Relaxed structures from a DFT study of an ordered monolayer of the thiol C11H24S (R-SH → RS* + H*, R = undecyl, H* on a surface anion) on bare anatase TiO2(101)

They can include metastable forms, forms that only their symmetry keeps from distorting, and reference structures, such as a clean host or a free molecule. Many lattices were held, and may come from another functional. Learned potentials proposed many of the starting structures, and made any amorphous part.

A slab (22 C, 48 H, 48 O, 2 S and 24 Ti atoms), relaxed in rev-vdW-DF2 with the first 18 atoms held:
144
Lattice="-9.4376 5.1237 0 -1.8875 -5.1237 0 0 0 48" pbc="T T F"
O -1.889 -3.598 1
O -7.552 1.525 1
O -3.777 1.525 1
O -7.552 -1.496 1.66
O -3.777 -1.496 1.66
O -9.44 3.627 1.66
Ti -5.664 -2.004 1.878
Ti -1.889 -2.004 1.878
Ti -7.551 3.12 1.878
Ti -1.89 -4.779 2.408
O -9.439 -0.04 2.402
O -5.664 -0.04 2.402
O -1.889 -0.04 2.402
Ti -7.552 0.345 2.408
Ti -3.777 0.345 2.408
O -5.664 -2.953 3.378
O -1.889 -2.953 3.378
O -7.552 2.171 3.378
O -7.553 -0.095 4.486
O -3.775 -0.089 4.468
O -9.437 5.031 4.475
Ti -1.885 -3.477 5.334
Ti -7.551 1.637 5.32
Ti -3.775 1.663 5.337
O -3.774 -3.057 5.389
O -9.435 2.061 5.395
O -5.666 2.065 5.397
O -5.665 -1.563 5.98
O -1.886 -1.561 5.978
Ti -3.772 -1.177 6.027
O -7.55 3.562 5.983
Ti -7.559 -1.203 6.089
Ti -9.435 3.936 6.054
O -1.882 -4.507 6.887
O -7.539 0.622 6.896
O -3.784 0.622 6.883
O -3.784 -1.585 8.003
O -9.43 3.525 8.027
O -7.553 -1.594 8.061
Ti -1.881 -4.935 8.85
Ti -7.549 0.188 8.811
Ti -3.775 0.215 8.853
O -9.43 0.585 8.932
O -1.886 0.592 8.904
O -5.664 0.599 8.96
O -5.665 -3.043 9.531
O -1.884 -3.043 9.499
Ti -3.767 -2.636 9.54
O -7.547 2.086 9.548
Ti -9.432 2.467 9.614
Ti -5.673 2.436 9.722
O -3.77 -0.867 10.408
O -7.528 -0.828 10.443
O -9.433 4.257 10.424
O -3.775 -3.092 11.491
O -9.456 2.015 11.564
O -5.674 2.107 11.663
Ti -7.555 -1.196 12.326
Ti -3.755 -1.258 12.433
O -1.879 -0.899 12.446
Ti -9.436 3.839 12.422
O -9.431 -0.865 12.465
O -5.649 -0.798 12.484
Ti -3.762 -4.031 13.005
O -1.91 -4.541 13.196
O -3.727 0.572 13.228
Ti -9.446 1.073 13.173
O -7.554 0.625 13.272
Ti -5.637 0.961 13.372
O -3.772 -2.424 13.89
O -9.425 2.746 13.951
O -5.575 2.877 14.037
H -6.871 -1.918 14.752
H -8.13 3.789 15.076
H -0.705 0.137 15.53
S -9.631 -0.139 15.607
S -5.41 0.281 15.649
H -1.679 -2.691 15.939
H -7.426 1.601 15.885
C -1.825 -4.819 16.303
C -6.691 1.187 16.594
C -1.814 -3.377 16.795
H -3.962 -3.068 16.874
H -5.786 3.136 16.927
H -9.572 4.73 17.133
H -7.216 0.424 17.192
H -2.901 -0.874 17.431
H -10.38 1.89 17.465
C -6.193 2.297 17.521
C -3.092 -3.028 17.559
H -8.257 2.899 17.734
C -3.011 -1.65 18.213
H -5.37 1.931 18.157
H -3.269 -3.791 18.341
H -5.126 -1.265 18.449
H -8.807 -0.235 18.415
C -7.368 2.778 18.386
H -2.095 -1.604 18.837
C -4.22 -1.317 19.085
C -9.035 -1.036 19.143
H -3.845 0.811 19.13
H -7.635 1.978 19.103
H -9.269 4.484 19.323
H -4.391 -2.141 19.806
H -8.149 -1.12 19.8
C -4.05 -0.005 19.85
H -9.952 1.512 19.833
C -8.369 4.497 19.971
H -6.16 0.414 20.07
H -3.149 -0.072 20.491
C -10.133 0.752 20.619
C -5.257 0.361 20.711
H -4.874 2.488 20.729
H -2.819 -3.973 20.771
H -8.556 3.737 20.753
H -1.619 -1.833 21.321
H -9.241 0.773 21.275
C -1.928 -3.971 21.431
H -5.45 -0.453 21.436
C -5.09 1.683 21.459
H -7.202 2.118 21.643
C -1.793 -2.602 22.098
H -4.2 1.625 22.115
H -2.121 -4.737 22.206
H -3.914 -2.216 22.306
H -7.82 -0.922 22.262
C -6.308 2.075 22.296
H -10.326 2.524 22.738
H -2.704 -0.071 22.801
C -3.005 -2.205 22.941
C -8.029 -1.707 23.012
H -6.516 1.284 23.043
H -8.264 3.875 23.217
C -2.86 -0.828 23.591
H -3.173 -2.968 23.726
H -7.133 -1.754 23.661
C -7.36 3.813 23.845
H -4.992 -0.446 23.851
H -1.943 -0.813 24.21
H -9.109 -0.33 24.328
C -4.064 -0.435 24.447
H -7.557 3.072 24.637
H -3.951 0.575 24.871
H -4.202 -1.138 25.285

A slab (22 C, 48 H, 48 O, 2 S and 24 Ti atoms), relaxed in rev-vdW-DF2 with the first 18 atoms held:
144
Lattice="-5.6626 -5.1237 0 5.6626 -5.1237 0 0 0 48" pbc="T T F"
O -0.002 -8.722 1
O -1.889 -3.598 1
O 1.886 -3.598 1
O -1.889 -6.62 1.66
O 1.886 -6.62 1.66
O -0.002 -1.496 1.66
Ti -0.001 -7.128 1.878
Ti -1.889 -2.004 1.878
Ti 1.886 -2.004 1.878
Ti -0.002 -9.903 2.408
O -3.777 -5.164 2.402
O -0.002 -5.164 2.402
O 3.773 -5.164 2.402
Ti -1.89 -4.779 2.408
Ti 1.885 -4.779 2.408
O -0.001 -8.077 3.378
O -1.889 -2.953 3.378
O 1.886 -2.953 3.378
O -1.889 -5.206 4.475
O 1.89 -5.212 4.487
O -0.003 -0.089 4.488
Ti -0.005 -8.598 5.317
Ti -1.888 -3.451 5.337
Ti 1.89 -3.474 5.318
O -1.889 -8.173 5.393
O 1.883 -8.17 5.395
O 0.002 -3.045 5.394
O -3.773 -6.676 5.987
O -0.003 -6.677 5.988
O 3.774 -6.68 5.996
Ti -1.889 -6.29 6.042
Ti 1.878 -6.319 6.091
Ti 0.007 -1.195 6.093
O 0.006 -9.607 6.893
O -1.889 -4.482 6.888
O 1.876 -4.483 6.893
O -1.886 -6.678 8.019
O 1.895 -6.689 8.059
O 0 -1.566 8.06
Ti -0.003 -10.017 8.805
Ti 1.891 -4.897 8.805
Ti -1.884 -4.865 8.858
O -3.779 -4.49 8.95
O 0.006 -4.484 8.948
O 3.773 -4.486 8.918
O 0.002 -8.129 9.54
Ti -1.887 -7.716 9.567
O -1.885 -3.012 9.56
O 1.889 -3.005 9.553
Ti 1.878 -7.783 9.719
Ti 0.016 -2.652 9.723
O -1.884 -5.931 10.416
O 1.872 -5.919 10.431
O -0.008 -0.791 10.432
O -1.87 -8.119 11.526
O 1.92 -8.111 11.655
O -0.017 -2.979 11.663
Ti 1.883 -6.294 12.305
Ti -0.025 -1.159 12.316
Ti -1.884 -6.279 12.449
O -3.767 -5.837 12.442
O 3.76 -5.941 12.473
O -0.015 -5.837 12.456
Ti 3.774 -3.939 13.042
O -0.047 -9.586 13.223
O 1.919 -4.436 13.167
Ti -3.794 -4.122 13.408
Ti 0.047 -4.081 13.416
O -1.888 -4.48 13.452
O -1.893 -7.443 13.909
O 1.733 -7.34 14.012
O 0.076 -2.187 14.013
H 1.116 -6.986 14.701
H 0.484 -1.693 14.786
H 2.74 -5.395 15.245
S -4.299 -4.939 15.615
S 0.401 -4.859 15.645
H -2.123 -5.945 15.664
C 2.165 -5.046 16.122
C -2.739 -5.444 16.422
H 2.565 -4.068 16.437
H -2.207 -4.537 16.748
H -1.541 -1.912 16.72
H 1.649 -6.971 16.959
H -1.175 -7.541 17.195
C 2.244 -6.082 17.244
H 2 -2.074 17.299
C 3.659 -6.543 17.599
C -2.963 -6.393 17.597
H 4.303 -5.677 17.844
C -1.63 -7.001 18.049
H 1.752 -5.669 18.144
H -0.922 -6.186 18.295
H -0.26 -3.525 18.337
H -3.449 -5.857 18.435
H -2.754 -3.215 18.539
H 0.033 -9.094 18.804
C -2.052 -2.391 18.781
H 3.198 -3.636 19.006
C -1.751 -7.944 19.243
C -0.708 -2.987 19.195
H -0.002 -2.172 19.452
C -0.408 -8.547 19.661
H 3.163 -6.994 19.651
H 0.302 -7.729 19.895
H 0.927 -5.109 20.016
H -2.192 -7.399 20.101
H -1.565 -4.743 20.125
C -0.852 -3.936 20.387
H -4.393 -5.506 20.478
H 4.431 -5.175 20.63
C -0.523 -9.48 20.867
C 0.463 -4.556 20.856
H 1.178 -3.751 21.118
H -1.317 -3.389 21.231
C -4.855 -4.955 21.321
H -4.148 -4.14 21.572
H -0.978 -8.924 21.711
H 2.039 -6.722 21.654
H -0.428 -6.295 21.788
C 0.298 -5.5 22.047
H -3.2 -7.036 22.147
H -0.047 -1.585 22.253
C 1.613 -6.139 22.495
C 0.659 -0.773 22.517
H 2.352 -5.345 22.716
H -0.151 -4.946 22.895
C -3.686 -6.509 22.992
H -2.987 -5.702 23.287
H -2.441 -3.168 23.32
H 0.188 -0.225 23.357
H 0.729 -7.841 23.493
C 1.47 -7.051 23.714
H 3.628 -3.51 23.82
H 1.114 -3.168 23.855
C 2.794 -7.687 24.138
C 1.805 -2.36 24.158
H 3.539 -6.916 24.4
H 1.05 -6.467 24.556
C 3.126 -2.963 24.635
H -1.843 -7.302 24.98
H -2.992 -3.224 25.011
H 1.31 -1.837 24.998
H 2.975 -3.669 25.467

A slab (11 C, 24 H, 32 O, 1 S and 16 Ti atoms), relaxed in rev-vdW-DF2 with the first 12 atoms held:
84
Lattice="1.8875 5.1237 0 -7.5501 0 0 0 0 48" pbc="T T F"
O -3.777 1.525 1
O -0.002 1.525 1
O -5.664 3.627 1.66
O -1.889 3.627 1.66
Ti -3.776 3.12 1.878
Ti -0.001 3.12 1.878
Ti -3.777 0.345 2.408
Ti -0.002 0.345 2.408
O -3.777 5.083 2.402
O -0.002 5.083 2.402
O -3.776 2.171 3.378
O -0.001 2.171 3.378
O -5.665 5.033 4.476
O -1.889 5.035 4.469
Ti -0.001 1.649 5.339
Ti -3.779 1.663 5.338
O -5.666 2.066 5.395
O -1.888 2.067 5.392
O -3.778 3.564 5.974
O -0.002 3.565 5.979
Ti -1.887 3.948 6.028
Ti -5.667 3.944 6.054
O -3.781 0.618 6.886
O 0.001 0.613 6.892
O -5.66 3.518 8.033
O -1.895 3.526 8.005
Ti -3.783 0.2 8.855
Ti 0.002 0.175 8.866
O -5.666 0.575 8.937
O -1.889 0.579 8.917
O -3.779 2.07 9.52
O 0 2.075 9.507
Ti -1.885 2.474 9.544
Ti -5.67 2.471 9.62
O -5.666 4.241 10.439
O -1.891 4.238 10.418
O -1.871 1.998 11.5
O -5.679 1.988 11.579
Ti -1.892 3.85 12.433
Ti -5.666 3.807 12.484
O -3.783 4.229 12.483
O -0.003 4.213 12.469
Ti -1.885 1.062 13.013
O -3.758 0.551 13.226
Ti -5.692 1.034 13.163
O -0.026 0.547 13.284
O -1.914 2.676 13.905
O -5.662 2.7 13.964
H -3.797 1.75 15.385
H -2.797 4.164 15.373
S -5.488 0.07 15.756
C -4.17 1.235 16.281
H -1.554 2.055 16.403
H -0.683 4.906 16.466
H -4.697 1.984 16.892
C -3.02 0.605 17.056
C -1.954 1.667 17.359
H 0.662 2.585 17.496
H -0.323 0.29 17.736
H -2.435 2.529 17.862
H -3.39 0.151 17.994
C -0.798 1.163 18.221
C 0.254 2.246 18.47
H -4.709 3.265 18.7
H -5.657 0.911 18.932
H -0.235 3.136 18.913
H -1.191 0.802 19.192
C -6.154 1.794 19.38
C -5.116 2.883 19.658
H -2.511 3.849 19.845
H -3.482 1.527 20.074
H -5.611 3.75 20.135
H -6.574 1.442 20.343
C -3.964 2.406 20.543
C -2.908 3.479 20.811
H -0.274 4.433 20.968
H -1.281 2.109 21.195
H -3.385 4.354 21.294
H -4.372 2.046 21.508
C -1.747 2.989 21.677
C -0.688 4.064 21.921
H 0.152 3.68 22.523
H -1.114 4.931 22.451
H -2.142 2.63 22.645

A slab (11 C, 24 H, 32 O, 1 S and 16 Ti atoms), relaxed in rev-vdW-DF2 with the first 12 atoms held:
84
Lattice="1.8875 5.1237 0 -7.5501 0 0 0 0 48" pbc="T T F"
O -3.777 1.525 1
O -0.002 1.525 1
O -5.664 3.627 1.66
O -1.889 3.627 1.66
Ti -3.776 3.12 1.878
Ti -0.001 3.12 1.878
Ti -3.777 0.345 2.408
Ti -0.002 0.345 2.408
O -3.777 5.083 2.402
O -0.002 5.083 2.402
O -3.776 2.171 3.378
O -0.001 2.171 3.378
O -5.668 5.033 4.477
O -1.891 5.035 4.47
Ti -3.782 1.662 5.339
Ti -0.005 1.652 5.338
O -5.669 2.067 5.394
O -1.892 2.067 5.393
O -3.781 3.565 5.976
O -0.006 3.566 5.979
Ti -1.891 3.951 6.032
Ti -5.67 3.945 6.053
O -3.786 0.618 6.887
O -0.003 0.616 6.892
O -5.671 3.52 8.032
O -1.899 3.529 8.012
Ti -3.787 0.199 8.862
Ti -0.01 0.179 8.86
O -5.674 0.576 8.939
O -1.897 0.584 8.917
O -3.786 2.074 9.517
O -0.01 2.073 9.519
Ti -5.676 2.466 9.616
Ti -1.892 2.48 9.556
O -5.682 4.244 10.434
O -1.886 4.243 10.426
O -1.903 2.001 11.516
O -5.668 1.997 11.573
Ti -5.663 3.825 12.453
Ti -1.9 3.846 12.458
O -3.782 4.245 12.459
O -0.009 4.217 12.483
Ti -1.896 1.063 13.031
Ti -5.677 1.056 13.172
O -3.768 0.54 13.285
O -0.025 0.568 13.258
O -1.924 2.675 13.923
O -5.647 2.723 13.954
H -3.541 3.829 15.27
H 1.503 4.648 15.433
S -3.699 5.112 15.694
H -0.088 1.992 16.103
H -2.339 1.039 16.338
C -5.427 4.976 16.279
C -0.235 1.186 16.847
H -5.454 4.191 17.048
C -1.712 1.118 17.248
H -4.256 2.259 17.533
H -1.959 3.255 17.513
H 0.379 1.446 17.731
H -1.896 0.192 17.827
C -2.162 2.323 18.075
C -3.643 2.269 18.456
H -6.182 3.311 18.84
H -3.865 4.387 18.843
H -3.856 1.307 18.962
H -1.549 2.376 18.995
C -4.078 3.427 19.356
C -5.556 3.375 19.751
H -0.131 0.386 20.021
H -0.545 4.477 20.012
H -5.753 2.443 20.315
H -3.457 3.431 20.272
C 1.541 4.578 20.581
C 0.055 4.539 20.942
H -4.4 0.531 21.183
H -2.074 1.548 21.193
H -0.162 3.61 21.505
H -5.405 4.634 21.508
C -2.297 0.623 21.757
C -3.787 0.575 22.098
H -1.703 0.683 22.688
H -4.103 1.46 22.672
H -2.139 4.805 22.698
